Relaxed structures from a DFT study of these cases:
- Ti in place of one Ru atom in the top plane of the stepped Ru(10-15) surface
- Ti in place of one Ru atom 0.8 Å below the stepped Ru(10-15) surface
- Ti in place of one Ru atom 2.3 Å below the stepped Ru(10-15) surface
- Ti in place of one Ru atom 3.9 Å below the stepped Ru(10-15) surface

They can include metastable forms, forms that only their symmetry keeps from distorting, and reference structures, such as a clean host or a free molecule. Many lattices were held, and may come from another functional. Learned potentials proposed many of the starting structures, and made any amorphous part.

A slab (77 Ru and 1 Ti atoms), relaxed in rev-vdW-DF2 with the first 21 atoms held:
78
Lattice="12.5576 0 0 -0.8766 8.0795 0 0 0 23.3" pbc="T T F"
Ru 1.042 0.113 5.5
Ru 0.75 2.806 5.5
Ru 0.458 5.499 5.5
Ru 6.737 2.093 5.634
Ru 6.444 4.787 5.634
Ru 6.152 7.48 5.634
Ru 11.262 1.222 6.303
Ru 10.97 3.915 6.303
Ru 10.678 6.608 6.303
Ru 4.691 0.509 6.437
Ru 4.399 3.202 6.437
Ru 4.107 5.895 6.437
Ru 8.925 2.331 7.106
Ru 8.632 5.024 7.106
Ru 8.34 7.717 7.106
Ru 2.354 1.618 7.24
Ru 2.061 4.311 7.24
Ru 1.769 7.004 7.24
Ru 6.879 0.746 7.909
Ru 6.587 3.439 7.909
Ru 6.295 6.133 7.909
Ru 0.292 0.031 7.947
Ru 0.002 2.724 7.948
Ru -0.291 5.416 7.948
Ru 4.537 1.857 8.662
Ru 4.242 4.547 8.664
Ru 3.953 7.239 8.662
Ru 10.529 1.144 8.793
Ru 10.236 3.837 8.792
Ru 9.944 6.529 8.792
Ru 2.491 0.271 9.49
Ru 2.207 2.965 9.493
Ru 1.914 5.657 9.494
Ru 8.194 2.254 9.614
Ru 7.901 4.945 9.619
Ru 7.611 7.638 9.615
Ru -0.44 6.764 10.249
Ru 0.14 1.376 10.252
Ru -0.144 4.072 10.251
Ru 6.146 0.667 10.435
Ru 5.846 3.356 10.426
Ru 5.552 6.056 10.425
Ru 10.373 2.487 11.093
Ru 10.08 5.183 11.091
Ru 9.791 7.877 11.091
Ru 3.802 1.77 11.213
Ru 3.515 4.468 11.243
Ru 3.216 7.166 11.214
Ru 8.345 0.907 11.899
Ru 8.048 3.602 11.905
Ru 7.755 6.288 11.903
Ru 1.758 0.19 12.018
Ru 1.451 2.888 12.01
Ru 1.16 5.571 12.01
Ru 6.01 2.025 12.708
Ru 5.704 4.706 12.724
Ru 5.428 7.39 12.707
Ru 11.983 1.304 12.814
Ru 11.695 3.998 12.811
Ru 11.403 6.69 12.811
Ru 3.928 0.426 13.539
Ru 3.63 3.107 13.525
Ru 3.338 5.819 13.526
Ru 9.333 5.101 13.647
Ru 9.623 2.412 13.656
Ru 9.039 7.789 13.655
Ru 1.561 1.529 14.231
Ru 1.286 4.227 14.23
Ru 0.976 6.922 14.232
Ru 7.596 0.825 14.367
Ru 7.318 3.506 14.365
Ru 7.025 6.227 14.365
Ru 11.879 2.661 14.96
Ru 11.587 5.345 14.961
Ru 11.283 8.04 14.96
Ru 5.34 1.908 15.121
Ti 4.888 4.616 15.148
Ru 4.75 7.357 15.12

A slab (77 Ru and 1 Ti atoms), relaxed in rev-vdW-DF2 with the first 21 atoms held:
78
Lattice="12.5576 0 0 -0.8766 8.0795 0 0 0 23.3" pbc="T T F"
Ru 1.042 0.113 5.5
Ru 0.75 2.806 5.5
Ru 0.458 5.499 5.5
Ru 6.737 2.093 5.634
Ru 6.444 4.787 5.634
Ru 6.152 7.48 5.634
Ru 11.262 1.222 6.303
Ru 10.97 3.915 6.303
Ru 10.678 6.608 6.303
Ru 4.691 0.509 6.437
Ru 4.399 3.202 6.437
Ru 4.107 5.895 6.437
Ru 8.925 2.331 7.106
Ru 8.632 5.024 7.106
Ru 8.34 7.717 7.106
Ru 2.354 1.618 7.24
Ru 2.061 4.311 7.24
Ru 1.769 7.004 7.24
Ru 6.879 0.746 7.909
Ru 6.587 3.439 7.909
Ru 6.295 6.133 7.909
Ru 0.291 0.03 7.949
Ru 0 2.724 7.949
Ru -0.291 5.416 7.95
Ru 4.534 1.854 8.658
Ru 4.244 4.549 8.657
Ru 3.952 7.239 8.657
Ru 10.528 1.146 8.793
Ru 10.237 3.835 8.792
Ru 9.944 6.529 8.796
Ru 2.493 0.272 9.489
Ru 2.2 2.961 9.491
Ru 1.915 5.657 9.497
Ru 8.195 2.252 9.623
Ru 7.893 4.942 9.606
Ru 7.6 7.64 9.606
Ru 0.144 1.377 10.255
Ru -0.149 4.07 10.258
Ru -0.439 6.764 10.255
Ru 6.145 0.666 10.416
Ru 5.853 3.362 10.415
Ru 5.561 6.052 10.442
Ru 10.373 2.491 11.094
Ru 10.079 5.184 11.088
Ru 9.785 7.872 11.087
Ru 3.797 1.773 11.234
Ru 3.498 4.47 11.217
Ru 3.206 7.157 11.218
Ru 8.341 0.893 11.91
Ru 8.046 3.61 11.91
Ru 7.739 6.29 11.922
Ru 1.753 0.191 12.014
Ru 1.459 2.883 12.017
Ru 1.175 5.577 12.014
Ru 5.996 2.014 12.692
Ru 5.715 4.711 12.696
Ru 5.425 7.396 12.696
Ru 11.982 1.299 12.821
Ru 11.69 4.002 12.822
Ru 11.402 6.692 12.822
Ru 3.925 0.429 13.527
Ru 3.632 3.113 13.528
Ru 3.363 5.812 13.537
Ru 9.356 5.092 13.625
Ru 9.064 7.808 13.624
Ru 9.622 2.407 13.667
Ru 1.567 1.534 14.23
Ru 1.277 4.228 14.229
Ru 0.995 6.916 14.227
Ru 7.565 0.863 14.36
Ru 7.283 3.475 14.36
Ti 7.021 6.213 14.493
Ru 11.877 2.656 14.965
Ru 11.596 5.355 14.974
Ru 11.311 8.04 14.974
Ru 5.328 1.938 15.114
Ru 5.025 4.644 15.119
Ru 4.739 7.309 15.12

A slab (77 Ru and 1 Ti atoms), relaxed in rev-vdW-DF2 with the first 21 atoms held:
78
Lattice="12.5576 0 0 -0.8766 8.0795 0 0 0 23.3" pbc="T T F"
Ru 1.042 0.113 5.5
Ru 0.75 2.806 5.5
Ru 0.458 5.499 5.5
Ru 6.737 2.093 5.634
Ru 6.444 4.787 5.634
Ru 6.152 7.48 5.634
Ru 11.262 1.222 6.303
Ru 10.97 3.915 6.303
Ru 10.678 6.608 6.303
Ru 4.691 0.509 6.437
Ru 4.399 3.202 6.437
Ru 4.107 5.895 6.437
Ru 8.925 2.331 7.106
Ru 8.632 5.024 7.106
Ru 8.34 7.717 7.106
Ru 2.354 1.618 7.24
Ru 2.061 4.311 7.24
Ru 1.769 7.004 7.24
Ru 6.879 0.746 7.909
Ru 6.587 3.439 7.909
Ru 6.295 6.133 7.909
Ru 0.29 0.026 7.945
Ru -0.003 2.727 7.945
Ru -0.292 5.416 7.951
Ru 4.537 1.854 8.661
Ru 4.244 4.548 8.657
Ru 3.953 7.24 8.66
Ru 10.536 1.143 8.814
Ru 10.241 3.836 8.788
Ru 9.949 6.531 8.788
Ru 2.497 0.27 9.494
Ru 2.203 2.963 9.494
Ru 1.915 5.657 9.493
Ru 8.187 2.25 9.608
Ru 7.9 4.943 9.607
Ru 7.604 7.641 9.607
Ru 0.151 1.377 10.231
Ru -0.147 4.06 10.258
Ru -0.441 6.771 10.257
Ru 6.153 0.664 10.43
Ru 5.855 3.362 10.426
Ru 5.552 6.05 10.428
Ru 10.364 2.492 11.082
Ru 10.079 5.182 11.087
Ru 9.779 7.869 11.08
Ru 3.796 1.772 11.236
Ru 3.509 4.464 11.226
Ru 3.217 7.164 11.229
Ru 8.36 0.908 11.905
Ru 8.057 3.595 11.904
Ru 7.759 6.294 11.903
Ru 1.767 0.175 12.028
Ru 1.473 2.898 12.029
Ru 1.16 5.574 12.012
Ru 6.01 2.014 12.692
Ru 5.712 4.707 12.694
Ru 5.426 7.398 12.694
Ru 11.696 4.02 12.825
Ru 11.41 6.67 12.824
Ti 11.994 1.304 12.856
Ru 3.928 0.424 13.54
Ru 3.639 3.118 13.539
Ru 3.342 5.809 13.53
Ru 9.352 5.103 13.63
Ru 9.601 2.413 13.697
Ru 9.02 7.782 13.696
Ru 1.578 1.533 14.235
Ru 1.277 4.227 14.229
Ru 0.985 6.914 14.229
Ru 7.568 0.818 14.36
Ru 7.266 3.511 14.364
Ru 6.974 6.206 14.363
Ru 11.82 2.644 14.955
Ru 11.585 5.349 14.98
Ru 11.236 8.041 14.954
Ru 5.323 1.935 15.112
Ru 5.033 4.631 15.115
Ru 4.736 7.323 15.112

A slab (77 Ru and 1 Ti atoms), relaxed in rev-vdW-DF2 with the first 21 atoms held:
78
Lattice="12.5576 0 0 -0.8766 8.0795 0 0 0 23.3" pbc="T T F"
Ru 1.042 0.113 5.5
Ru 0.75 2.806 5.5
Ru 0.458 5.499 5.5
Ru 6.737 2.093 5.634
Ru 6.444 4.787 5.634
Ru 6.152 7.48 5.634
Ru 11.262 1.222 6.303
Ru 10.97 3.915 6.303
Ru 10.678 6.608 6.303
Ru 4.691 0.509 6.437
Ru 4.399 3.202 6.437
Ru 4.107 5.895 6.437
Ru 8.925 2.331 7.106
Ru 8.632 5.024 7.106
Ru 8.34 7.717 7.106
Ru 2.354 1.618 7.24
Ru 2.061 4.311 7.24
Ru 1.769 7.004 7.24
Ru 6.879 0.746 7.909
Ru 6.587 3.439 7.909
Ru 6.295 6.133 7.909
Ru -0.006 2.731 7.946
Ru -0.298 5.411 7.946
Ru 0.296 0.029 7.952
Ru 4.239 4.546 8.647
Ru 4.533 1.86 8.667
Ru 3.95 7.234 8.667
Ru 10.519 1.143 8.795
Ru 10.24 3.835 8.795
Ru 9.946 6.532 8.793
Ru 2.493 0.271 9.495
Ru 2.19 2.968 9.483
Ru 1.898 5.65 9.484
Ru 8.195 2.257 9.616
Ru 7.897 4.944 9.616
Ru 7.612 7.635 9.614
Ru 0.139 1.372 10.256
Ru -0.137 4.071 10.258
Ru -0.441 6.764 10.256
Ru 6.138 0.665 10.433
Ru 5.867 3.352 10.428
Ru 5.572 6.062 10.427
Ru 10.373 2.487 11.095
Ru 10.076 5.183 11.094
Ru 9.785 7.876 11.092
Ru 3.795 1.758 11.238
Ru 3.207 7.179 11.239
Ti 3.528 4.472 11.263
Ru 8.337 0.904 11.906
Ru 8.052 3.602 11.908
Ru 7.76 6.289 11.906
Ru 1.75 0.189 12.019
Ru 1.445 2.887 12.027
Ru 1.153 5.567 12.029
Ru 6.004 2.017 12.698
Ru 5.722 4.707 12.723
Ru 5.42 7.397 12.698
Ru 11.977 1.301 12.823
Ru 11.686 3.996 12.825
Ru 11.391 6.69 12.826
Ru 3.923 0.426 13.546
Ru 9.631 2.404 13.647
Ru 3.633 3.126 13.582
Ru 9.339 5.102 13.65
Ru 3.343 5.806 13.58
Ru 9.056 7.796 13.637
Ru 1.561 1.53 14.231
Ru 1.273 4.224 14.24
Ru 0.976 6.915 14.233
Ru 7.555 0.821 14.371
Ru 7.293 3.502 14.37
Ru 6.997 6.22 14.369
Ru 11.872 2.651 14.976
Ru 11.58 5.35 14.977
Ru 11.289 8.042 14.979
Ru 5.337 1.931 15.12
Ru 5.047 4.634 15.124
Ru 4.753 7.333 15.121
